Relaxed structures: Al0.625Ga0.375Sb/In0.1875Al0.8125Sb on In0.1875Al0.8125Sb(001)

Each layer is strained to the substrate's lattice, and an alloy is one quasirandom cell.

Bulk Al0.625Ga0.375Sb, strained in its (001) plane (Al0.625Ga0.375Sb), relaxed in r2SCAN+rVV10:
{"group": "Pm", "cell": {"a": 8.815, "b": 8.815, "c": 12.127, "beta": 90.0}, "sites": [["Al", "1a", 0.5007, 0, 0.0621], ["Al", "1a", 0.9994, 0, 0.0619], ["Al", "1a", 0.9998, 0, 0.5631], ["Al", "1b", 0.9994, 0.5, 0.0618], ["Al", "2c", 0.2504, 0.2504, 0.8118], ["Al", "2c", 0.2504, 0.2505, 0.3131], ["Al", "2c", 0.7496, 0.2505, 0.3131], ["Ga", "1a", 0.5005, 0, 0.5631], ["Ga", "1b", 0.5003, 0.5, 0.5631], ["Ga", "1b", 0.5006, 0.5, 0.0618], ["Ga", "1b", 0.9996, 0.5, 0.5631], ["Ga", "2c", 0.7495, 0.2505, 0.812], ["Sb", "1a", 0.2501, 0, 0.1875], ["Sb", "1a", 0.2512, 0, 0.6872], ["Sb", "1a", 0.7489, 0, 0.6883], ["Sb", "1a", 0.75, 0, 0.1881], ["Sb", "1b", 0.2501, 0.5, 0.6865], ["Sb", "1b", 0.251, 0.5, 0.1868], ["Sb", "1b", 0.7489, 0.5, 0.1873], ["Sb", "1b", 0.7498, 0.5, 0.6875], ["Sb", "2c", 0.5002, 0.2501, 0.4389], ["Sb", "2c", 0.5009, 0.251, 0.9371], ["Sb", "2c", 0.9991, 0.2501, 0.9364], ["Sb", "2c", 0.9998, 0.2511, 0.4381]]}

A superlattice of the two layers (37 Al, 7 Ga, 4 In and 48 Sb atoms), relaxed in r2SCAN:
96
Lattice="8.8148 0 0 0 8.8148 0 0 0 36.8698" pbc="T T T"
Al 0.001 0 0.708
Al 4.407 0 0.714
Al 0.001 4.407 0.712
Ga 4.407 4.407 0.741
Sb 2.202 0 2.24
Sb 6.613 0 2.237
Sb 2.206 4.407 2.244
Sb 6.609 4.407 2.241
Al 2.205 2.205 3.767
Al 6.61 2.205 3.763
Al 2.205 6.609 3.767
Al 6.61 6.609 3.763
Sb 4.41 2.203 5.288
Sb 8.812 2.212 5.285
Sb 4.41 6.612 5.288
Sb 8.812 6.603 5.285
Al 0 0 6.801
Ga 4.414 0 6.801
Ga 4.411 4.407 6.799
Ga 8.811 4.407 6.802
Sb 2.214 0 8.308
Sb 6.604 0 8.319
Sb 2.205 4.407 8.302
Sb 6.61 4.407 8.315
Al 2.207 2.205 9.822
Ga 6.607 2.205 9.825
Al 2.207 6.61 9.822
Ga 6.607 6.61 9.825
Sb 4.415 2.205 11.341
Sb 8.807 2.201 11.337
Sb 4.415 6.609 11.341
Sb 8.807 6.613 11.337
Ga 4.414 4.407 12.836
Al 4.415 0 12.872
Al 8.809 0 12.866
Al 8.809 4.407 12.855
Sb 2.201 0 14.391
Sb 6.614 0 14.403
Sb 2.225 4.407 14.353
Sb 6.591 4.407 14.364
Al 2.218 2.22 15.897
Al 6.596 2.22 15.905
Al 2.218 6.595 15.897
Al 6.596 6.595 15.905
Sb 4.405 2.206 17.446
Sb 0.002 2.293 17.392
Sb 0.002 6.522 17.392
Sb 4.405 6.609 17.446
In 0.001 0 19.012
Al 4.406 0 18.97
Al 0.001 4.407 19.012
Al 4.406 4.407 18.974
Sb 2.226 4.407 20.527
Sb 6.589 4.407 20.525
Sb 2.31 0 20.6
Sb 6.504 0 20.598
Al 2.253 2.219 22.083
Al 6.561 2.219 22.082
Al 2.253 6.595 22.083
Al 6.561 6.595 22.082
Sb -0.001 2.204 23.504
Sb -0.001 6.611 23.504
Sb 4.407 2.213 23.687
Sb 4.407 6.602 23.687
In 0 0 25.219
Al 4.407 0 25.224
In 0 4.407 25.219
Al 4.407 4.407 25.219
Sb 2.288 0 26.848
Sb 6.526 0 26.848
Sb 2.299 4.407 26.83
Sb 6.516 4.407 26.831
Al 2.247 2.215 28.355
Al 6.568 2.215 28.355
Al 2.247 6.6 28.355
Al 6.568 6.6 28.355
Sb 0 2.284 29.807
Sb 0 6.531 29.807
Sb 4.407 2.203 29.942
Sb 4.407 6.612 29.942
In 0 0 31.437
Al 0 4.407 31.424
Al 4.407 0 31.468
Al 4.407 4.407 31.465
Sb 2.195 4.407 32.978
Sb 6.62 4.407 32.978
Sb 2.282 0 33.066
Sb 6.532 0 33.066
Al 2.214 2.226 34.542
Al 6.601 2.226 34.543
Al 2.214 6.589 34.542
Al 6.601 6.589 34.543
Sb 0 2.206 36.054
Sb 4.407 2.229 36.081
Sb 0 6.609 36.054
Sb 4.407 6.585 36.081
